Relaxed surfaces of Ba3Si2Al6O16 (P1)

Miller indices refer to the conventional cell with roughly a = 5.2 Å, b = 9.0 Å, c = 8.5 Å, alpha = 90.0°, beta = 90.0°, gamma = 90.0°. A slab's termination, or an adsorbate's site, needn't be the most stable one. Unless it was free, the lattice is the bulk crystal's, which may come from another functional.

A (010) slab (12 Al, 6 Ba, 32 O and 4 Si atoms), relaxed in r2SCAN with the first 27 atoms held:
54
Lattice="5.2592 0 0 -0.2149 8.4791 0 0 0 32.9338" pbc="T T F"
Al 2.692 4.712 12.794
O 3.185 6.381 12.822
Si 2.676 7.904 12.818
O 4.137 3.782 12.957
O 1.124 7.865 13.28
O 0.715 2.007 13.804
O 3.771 0.171 14.005
Al 0.263 0.39 14.208
Al 0.108 3.614 14.161
O 1.602 4.535 14.167
Ba 2.341 6.492 15.698
O 4.667 3.707 15.77
O 0.71 0.15 15.876
Ba 2.562 2.12 15.98
O 5.02 6.261 16.954
Al 5.044 4.554 17.243
Al 5.032 7.984 17.342
O 3.608 0.091 17.584
O 1.377 3.971 17.76
O 3.889 3.961 18.444
O 0.997 0.071 18.647
O 2.431 6.196 18.683
Si 2.436 4.598 18.855
Al 2.388 7.937 18.894
Ba -0.05 2.055 20.141
O 2.023 4.054 20.323
O 3.214 0.025 20.452
O 5.066 6.814 7.698
Al 4.661 8.271 8.435
O 3.311 0.335 8.629
O 1.346 4.237 8.746
Al 0.176 5.547 8.757
O 3.974 4.903 9.528
O 0.707 0.47 9.56
Si 2.38 4.911 9.818
O 1.652 6.419 9.804
Al 2.038 8.209 9.843
Ba 4.951 2.447 10.934
O 2.078 4.165 11.229
O 3.032 0.163 11.376
Al 2.648 4.586 21.903
Si 2.496 7.944 21.892
O 2.691 6.342 22.032
O 1.199 0.024 22.111
O 4.167 3.712 22.076
O 3.654 0.097 23.077
O 1.609 4.143 23.24
Al 0.144 0.205 23.529
Al -0.046 3.651 23.509
O 0.192 1.923 23.921
Ba 2.758 2.188 24.601
O 4.246 4.232 24.836
Ba 3.072 6.381 24.835
O 0.231 7.594 24.812

A (01-1) slab (24 Al, 12 Ba, 64 O and 8 Si atoms), relaxed in r2SCAN with the first 38 atoms held:
108
Lattice="10.5183 0 0 0.1155 12.2923 0 0 0 28.2907" pbc="T T F"
O 0.897 1.071 12.213
O 6.157 1.071 12.213
O 1.718 7.087 12.286
O 6.977 7.087 12.286
O 4.252 8.487 12.55
O 9.512 8.487 12.55
Al 5.147 2.416 12.678
Al 10.406 2.416 12.678
Ba 2.456 4.636 12.691
Ba 7.716 4.636 12.691
Ba 5.225 10.921 12.664
Ba 10.484 10.921 12.664
O 3.508 1.841 12.946
O 8.767 1.841 12.946
Al 2.807 7.978 13.345
Al 8.067 7.978 13.345
O 2.039 9.435 14.013
O 7.298 9.435 14.013
O 0.61 3.059 14.145
O 5.87 3.059 14.145
O 3.3 6.828 14.555
O 8.56 6.828 14.555
O 3.905 10.882 15.215
O 9.164 10.882 15.215
O 1.24 5.487 15.338
O 6.499 5.487 15.338
O 3.672 4.423 15.426
O 8.931 4.423 15.426
Si 2.452 10.148 15.406
Si 7.711 10.148 15.406
Ba 2.463 1.65 15.526
Ba 7.722 1.65 15.526
Al 0.164 4.124 15.45
Al 5.423 4.124 15.45
Si 2.792 5.801 15.679
Si 8.051 5.801 15.679
O 1.393 11.378 15.685
O 6.652 11.378 15.685
O 5.888 8.696 8.088
O 2.892 1.371 8.723
O 8.059 1.581 8.677
O 2.169 11.014 8.722
O 7.417 11.22 8.727
O 9.968 11.708 8.787
Ba 3.675 8.277 8.85
O 4.672 11.285 8.91
O 1.205 3.795 8.952
O 3.813 4.013 8.973
O 6.53 4.136 9.002
O 9.029 4.198 8.999
Ba 7.584 6.778 9.014
Al 6.076 10.173 9.029
Si 8.38 0.006 9.196
Si 2.586 2.994 9.25
Si 3.316 12.095 9.24
Si 7.828 3.147 9.266
Al 0.621 10.598 9.29
Al 10.462 4.541 9.985
Al 5.103 4.551 10.017
O 10.237 6.342 10.344
O 5.147 6.41 10.296
O 0.551 9.259 10.374
O 5.907 9.283 10.628
O 8.443 0.004 10.84
O 2.543 2.781 10.839
O 7.718 2.857 10.839
O 3.191 12.136 10.887
Al 0.219 7.691 11.418
Al 5.53 7.758 11.524
O 10.416 3.835 11.619
O 5.129 3.877 11.649
Al 2.497 1.291 11.673
Al 7.745 1.347 11.667
Al 5.054 11.43 16.41
Al 10.316 11.363 16.443
O 4.628 0.808 16.625
O 2.595 9.168 16.701
O 7.647 9.24 16.706
O 9.778 0.72 16.812
O 0.693 3.261 16.983
O 5.928 3.311 16.998
O 2.901 6.414 17.178
O 8.22 6.398 17.18
Al 4.939 2.013 17.813
Al 10.153 2.055 17.846
Al 7.488 7.883 17.807
Al 2.108 7.858 17.862
O 10.151 10.491 17.908
O 5.066 10.559 17.932
O 5.779 7.736 18.144
Al 4.558 8.925 18.143
O 3.44 2.744 18.235
O 8.712 2.915 18.199
O 0.5 7.76 18.443
Al 1.81 3.173 18.633
Al 7.054 3.198 18.612
Ba 7.638 11.211 18.82
O 6.28 1.583 18.859
O 0.871 1.691 19.025
O 3.235 8.422 19.104
Al 10.063 9.098 19.063
Ba 4.418 5.516 19.236
Ba 9.759 5.513 19.22
O 8.394 8.535 19.157
O 1.593 4.622 19.477
O 6.71 4.567 19.541
Ba 1.698 11.371 19.602
O 10.597 10.009 20.431

A (011) slab (12 Al, 6 Ba, 32 O and 4 Si atoms), relaxed in r2SCAN with the first 21 atoms held:
54
Lattice="5.2592 0 0 -0.3144 12.5177 0 0 0 29.311" pbc="T T F"
O 3.672 4.798 12.144
Al 0.164 4.802 12.444
O 5.136 1.015 12.453
Si 2.237 11.009 12.563
O 1.824 9.572 13.183
O 0.615 6.211 13.333
O 0.61 3.43 13.421
O 2.232 12.237 13.6
Al 5.147 1.924 13.967
O 4.037 8.05 14.033
O 3.508 2.154 14.558
Al 2.592 8.81 14.593
Al 0.008 7.063 14.742
Ba 2.463 4.716 14.918
Al 2.503 0.769 15.005
O 0.897 1.372 15.278
O 1.503 7.694 15.412
O 3.086 9.942 15.819
O 4.567 5.963 15.921
O 3.115 0.034 16.491
Si 2.577 10.997 16.918
O 4.442 2.482 7.817
Al 3.11 3.169 8.591
Al 0.227 1.574 8.795
O 1.82 2.131 8.962
O 3.318 4.524 9.554
O 4.871 0.431 9.852
O 2.913 6.953 10.742
Si 2.758 5.383 10.861
O 1.262 4.737 11.083
O 1.16 11.387 11.397
Al 4.851 12.15 11.39
Ba 4.925 8.339 11.605
Ba 2.439 2.022 11.784
O 3.708 10.892 11.852
O 1.054 10.632 17.352
O 1.554 5.033 17.547
Al 5.095 5.528 17.534
Ba 2.343 7.892 17.746
Ba -0.018 1.595 17.832
O 4.047 4.204 18.001
O 3.466 10.653 18.285
O 4.993 6.966 18.528
Si 2.524 4.184 18.629
Al -0.07 10.681 18.689
O 2.051 2.685 18.791
O 0.371 9.333 19.74
O 0.254 12.061 19.682
O 2.54 5.123 19.983
Al 4.93 7.752 20.106
O 3.234 7.887 20.577
Ba 2.264 10.971 20.612
Al 2.18 6.551 20.808
O 0.632 6.949 21.314

A (001) slab (24 Al, 12 Ba, 64 O and 8 Si atoms), relaxed in r2SCAN with the first 56 atoms held:
108
Lattice="10.4223 0 0 5.215 9.1389 0 0 0 32.7661" pbc="T T F"
O 8.115 0.825 12.103
O 5.512 5.395 12.103
Ba 5.201 0.136 12.266
Ba 13.019 4.706 12.266
Si 7.891 1.283 13.625
O 6.72 2.402 13.595
Si 5.287 5.853 13.625
O 4.117 6.972 13.595
Al 2.525 1.568 13.787
Al 10.289 3.096 13.769
Al 10.343 6.137 13.787
Al 7.685 7.665 13.769
O 1.899 0.049 14.378
O 4.166 1.671 14.406
O 9.247 1.799 14.364
O 11.935 2.877 14.378
O 4.704 4.507 14.393
O 9.718 4.619 14.378
O 11.985 6.241 14.406
O 6.644 6.368 14.364
O 9.331 7.447 14.378
O 12.523 9.076 14.393
Al 5.397 2.887 14.616
Al 13.216 7.456 14.616
O 5.998 2.709 16.225
O 13.816 7.278 16.225
Ba 5.024 0.028 16.378
Ba 10.537 0.237 16.388
Ba 12.843 4.597 16.378
Ba 7.933 4.807 16.388
Al 5.413 3.074 17.838
Al 13.231 7.644 17.838
O 8.456 0.171 17.985
O 3.669 2.887 17.961
O 5.852 4.741 17.985
O 11.488 7.456 17.961
O 2.919 0.194 18.261
O 11.388 2.242 18.263
O 10.738 4.763 18.261
O 8.784 6.811 18.263
O 8.833 2.934 18.39
O 6.229 7.503 18.39
Al 2.59 1.838 18.834
O 6.162 1.781 18.759
Al 10.408 6.407 18.834
O 13.98 6.351 18.759
Al 7.896 1.516 18.911
Si 10.321 3.307 18.907
Al 5.293 6.085 18.911
Si 7.718 7.876 18.907
O 2.856 2.017 20.536
O 10.493 3.41 20.502
O 10.675 6.587 20.536
O 7.889 7.98 20.502
O 8.143 1.089 20.581
O 5.539 5.658 20.581
Ba 12.892 4.606 8.259
Ba 5.579 9.103 8.329
O 5.673 4.504 9.344
O 11.536 7.114 9.413
O 3.636 2.676 9.498
Al 13.159 7.535 9.526
O 13.785 9.115 9.507
Al 5.329 2.904 9.68
O 7.95 9.106 9.743
O 11.408 2.055 9.758
O 8.881 2.71 9.936
O 10.864 4.548 9.851
O 8.778 6.581 9.859
O 6.218 7.255 9.967
O 3.606 6.153 10.122
O 6.246 1.591 10.179
Al 10.381 6.192 10.344
Al 2.571 1.58 10.377
Si 10.337 3.113 10.443
Al 5.338 5.819 10.421
Si 7.738 7.635 10.448
Al 7.959 1.34 10.456
O 2.885 1.805 12.045
O 10.529 3.154 12.027
O 10.694 6.378 12.044
O 7.878 7.808 12.031
Ba 5.201 0.39 20.813
Ba 13.09 4.932 21.013
Si 7.928 1.53 22.109
O 6.643 2.534 22.11
Si 5.431 5.994 22.171
Al 2.487 1.76 22.283
Al 10.373 3.358 22.251
Al 10.378 6.433 22.267
Al 7.727 7.916 22.266
O 4.247 7.059 22.459
O 1.793 0.252 22.721
O 12.014 3.165 22.734
O 9.75 4.904 22.771
O 6.86 6.469 22.78
O 12.019 6.577 22.825
O 9.399 7.766 22.847
O 7.461 0.151 22.856
O 4.136 1.719 22.926
O 9.147 2.266 22.856
O 5.01 4.609 22.928
Al 5.323 2.922 23.231
Al 13.278 7.664 23.324
Ba 7.801 4.429 24.24
Ba 5.578 0.112 24.803
O 6.085 2.615 24.768
O 12.937 7.82 25.032

A (11-1) slab (18 Al, 9 Ba, 48 O and 6 Si atoms), relaxed in r2SCAN with the first 31 atoms held:
81
Lattice="9.8661 0 0 -2.7797 10.0447 0 0 0 27.8693" pbc="T T F"
O 4.716 3.024 11.653
Al 5.426 1.421 11.821
O 2.09 2.468 11.974
Ba 6.776 4.563 11.987
Al 0.47 2.643 12.544
O -0.766 6.331 12.661
Al -1.824 7.746 12.741
O 4.117 6.223 13.295
O 5.366 0.824 13.44
O 0.157 1.183 13.438
O 6.567 7.155 13.486
O -1.024 9.048 13.628
O 0.492 3.926 13.723
Al -0.432 5.373 14.095
Ba 1.741 8.475 14.103
Ba 3.132 3.767 14.295
Si 5.197 6.954 14.3
Si 0.984 0.197 14.422
O 7.948 4.647 14.712
O 4.518 8.31 14.867
Al 5.85 1.414 14.991
O 5.572 3.146 15.103
O 0.571 6.3 15.182
O 2.075 1.105 15.274
O 5.393 5.902 15.541
O 7.022 9.719 15.52
Al 6.493 4.521 15.643
O 7.405 1.067 15.727
Al 5.335 9.508 15.895
O 4.779 0.51 16.048
Ba -0.401 2.605 16.061
Ba 2.694 4.578 7.995
O 0.289 4.729 8.226
O 6.417 8.131 8.599
Al 8.601 4.378 8.743
O 7.857 2.861 8.947
O 3.707 9.218 9.236
Al 5.385 9.311 9.198
O 2.912 2.685 9.288
O 1.111 8.379 9.29
O 7.789 5.635 9.558
O 8.997 0.652 9.782
Al 6.875 7.1 9.921
Ba 2.024 0.291 10.06
Si 2.369 8.922 10.117
Si 8.275 2.025 10.289
Ba 0.512 6.27 10.504
O 5.425 6.54 10.734
O 2.955 5.085 10.812
O 4.61 0.219 10.858
Al 3.176 3.307 10.897
O -1.985 8.063 11.018
O -0.587 3.002 11.141
O 7.04 1.73 11.244
O 2.767 7.812 11.295
Al 3.878 6.441 11.509
Al 3.144 0.606 16.664
O 2.144 4.333 16.667
Al 1.1 5.731 16.772
O 6.988 4.411 17.321
O 0.014 9.024 17.402
O 1.949 7.097 17.492
O -0.314 4.912 17.556
O 5.394 9.246 17.627
O 3.069 1.867 17.795
Al 2.733 3.529 18.214
Si 8.07 5.227 18.23
Ba 4.611 6.557 18.209
O 7.713 6.796 18.284
Si 1.331 8.358 18.382
Ba 5.644 1.952 18.468
Al 9.196 0.163 18.603
O 9.028 1.883 18.639
O 4.263 4.205 18.649
Al -1.177 8.223 18.718
O 2.408 9.417 18.806
Al -0.209 3.442 19.238
O 1.439 3.598 19.378
O -2.195 9.426 19.362
O 0.303 7.718 19.467
O 8.26 4.412 19.627

A (10-1) slab (18 Al, 9 Ba, 48 O and 6 Si atoms), relaxed in r2SCAN with the first 32 atoms held:
81
Lattice="9.056 0 0 0.099 9.8656 0 0 0 29.9608" pbc="T T F"
O 7.248 4.401 12.174
O 2.141 9.688 12.419
O 1.768 4.483 12.582
Al 6.05 3.313 12.886
O 4.588 4.248 13.023
Al 7.766 8.924 13.363
O 0.264 8.108 13.569
Al 2.988 3.986 13.702
Si 1.695 8.866 13.741
O 6.455 7.879 13.927
Ba 4.497 0.356 14.121
O 2.877 7.762 14.094
O 7.489 0.535 14.294
Ba 8.994 5.347 14.251
O 2.994 2.431 14.516
O 6.595 2.994 14.542
O 1.633 0.048 14.957
O 0.106 2.567 15.007
Si 7.689 1.903 15.111
O 2.668 5.061 15.052
Al 1.63 1.735 15.387
Al 3.096 6.676 15.483
Al 6.242 7.547 15.64
O 4.773 6.638 15.958
O 7.548 6.531 16.193
Ba 4.861 3.996 16.541
O 5.886 9.037 16.518
O 7.306 1.711 16.693
O 2.199 6.999 16.938
O 1.826 1.793 17.101
Al 6.107 0.623 17.405
O 4.646 1.559 17.542
O 9.046 1.44 8.279
O 2.71 2.157 8.49
O 0.872 7.026 8.469
Si 1.412 1.519 9.096
Ba 4.626 3.397 9.105
Ba 8.3 8.538 9.124
Al 8.042 2.252 9.468
O 7.367 3.848 9.56
O 1.652 0.063 9.732
O 6.647 1.235 9.671
Al 1.733 6.358 9.734
O 2.611 4.813 9.921
O 0.689 2.545 10.341
O 6.717 6.297 10.288
Si 7.619 5.043 10.649
O 0.174 5.392 10.705
O 2.626 7.444 10.76
Al 1.386 4.088 10.941
Al 2.815 9.171 10.873
Al 5.98 0.48 11.105
O 4.55 9.461 11.058
O 7.322 9.265 11.718
Ba 4.861 6.775 11.919
O 5.633 1.801 12.204
Al 7.737 6.008 17.831
O 0.288 5.226 17.904
Al 3.063 1.222 18.159
Si 1.711 5.906 18.157
Al 1.766 8.44 18.197
O 0.296 9.316 18.313
O 2.867 4.806 18.458
O 6.593 4.877 18.51
O 3.145 9.377 18.489
Ba 8.855 2.5 18.642
O 6.867 0.216 18.948
Ba 4.701 7.318 18.911
O 7.479 7.435 18.892
Si 8.09 8.932 19.227
O 1.72 7.043 19.3
O 2.896 2.165 19.684
Al 3.449 3.756 19.716
Al 6.497 4.429 20.297
O 7.129 2.828 20.477
O 4.735 4.367 20.563
O 8.308 8.753 20.823
Al 7.122 7.415 20.986
O 5.629 8.26 21.011
Ba 5.608 0.981 21.105
O 7.225 5.742 21.177

A (001) slab (24 Al, 12 Ba, 64 O and 8 Si atoms), relaxed in r2SCAN with the first 60 atoms held:
108
Lattice="10.4223 0 0 5.215 9.1389 0 0 0 32.9193" pbc="T T F"
O 2.829 1.754 12.211
O 10.465 3.147 12.177
O 10.647 6.323 12.211
O 7.862 7.717 12.177
O 8.115 0.825 12.256
O 5.512 5.395 12.256
Ba 5.201 0.136 12.419
Ba 13.019 4.706 12.419
O 6.72 2.402 13.748
O 4.117 6.972 13.748
Si 7.891 1.283 13.778
Si 5.287 5.853 13.778
Al 2.525 1.568 13.94
Al 10.289 3.096 13.922
Al 10.343 6.137 13.94
Al 7.685 7.665 13.922
O 1.899 0.049 14.531
O 9.247 1.799 14.517
O 11.935 2.877 14.531
O 4.704 4.507 14.546
O 9.718 4.619 14.531
O 6.644 6.368 14.517
O 9.331 7.447 14.531
O 12.523 9.076 14.546
O 4.166 1.671 14.559
O 11.985 6.241 14.559
Al 5.397 2.887 14.769
Al 13.216 7.456 14.769
O 5.998 2.709 16.378
O 13.816 7.278 16.378
Ba 5.024 0.028 16.531
Ba 10.537 0.237 16.542
Ba 12.843 4.597 16.531
Ba 7.933 4.807 16.542
Al 5.413 3.074 17.991
Al 13.231 7.644 17.991
O 8.456 0.171 18.138
O 3.669 2.887 18.114
O 5.852 4.741 18.138
O 11.488 7.456 18.114
O 2.919 0.194 18.414
O 11.388 2.242 18.416
O 10.738 4.763 18.414
O 8.784 6.811 18.416
O 8.833 2.934 18.543
O 6.229 7.503 18.543
O 6.162 1.781 18.912
O 13.98 6.351 18.912
Al 2.59 1.838 18.987
Al 10.408 6.407 18.987
Al 7.896 1.516 19.064
Si 10.321 3.307 19.06
Al 5.293 6.085 19.064
Si 7.718 7.876 19.06
O 8.143 1.089 20.734
O 2.856 2.017 20.689
O 10.493 3.41 20.655
O 5.539 5.658 20.734
O 10.675 6.587 20.689
O 7.889 7.98 20.655
O 14.019 7.088 8.006
Ba 13.122 4.83 8.34
Ba 5.347 8.888 8.348
O 5.449 4.555 9.495
Al 13.189 7.548 9.5
O 11.522 7.151 9.588
O 8.46 0.061 9.67
O 3.532 2.666 9.703
Al 5.206 2.945 9.898
O 8.03 9.058 9.936
O 11.28 1.906 9.962
O 10.949 4.502 10.019
O 8.78 6.496 10.022
O 8.809 2.81 10.127
O 6.22 7.236 10.118
Al 2.479 1.521 10.515
O 6.183 1.709 10.476
Al 10.419 6.158 10.464
Al 7.918 1.4 10.607
Si 10.318 3.093 10.571
Al 5.217 5.897 10.589
O 13.919 6.264 10.557
Si 7.749 7.58 10.573
Ba 5.113 0.408 20.754
Ba 13.085 4.801 20.902
Si 7.913 1.657 22.22
O 6.652 2.672 22.22
Si 5.454 6.032 22.285
Al 2.483 1.765 22.425
Al 10.408 3.412 22.393
Al 10.431 6.474 22.413
Al 7.739 7.934 22.403
O 4.373 7.239 22.486
Al 13.277 7.837 22.834
O 12.037 3.181 22.887
O 6.875 6.479 22.936
O 1.878 0.259 22.976
O 4.161 1.792 23.023
O 9.141 2.352 22.991
O 9.836 4.954 22.982
O 9.416 7.786 22.991
O 7.487 0.294 23.102
O 4.924 4.72 23.091
O 12.05 6.727 23.056
Al 5.313 3.038 23.331
Ba 7.823 4.437 24.349
Ba 5.216 0.306 24.753
O 6.012 2.672 24.882
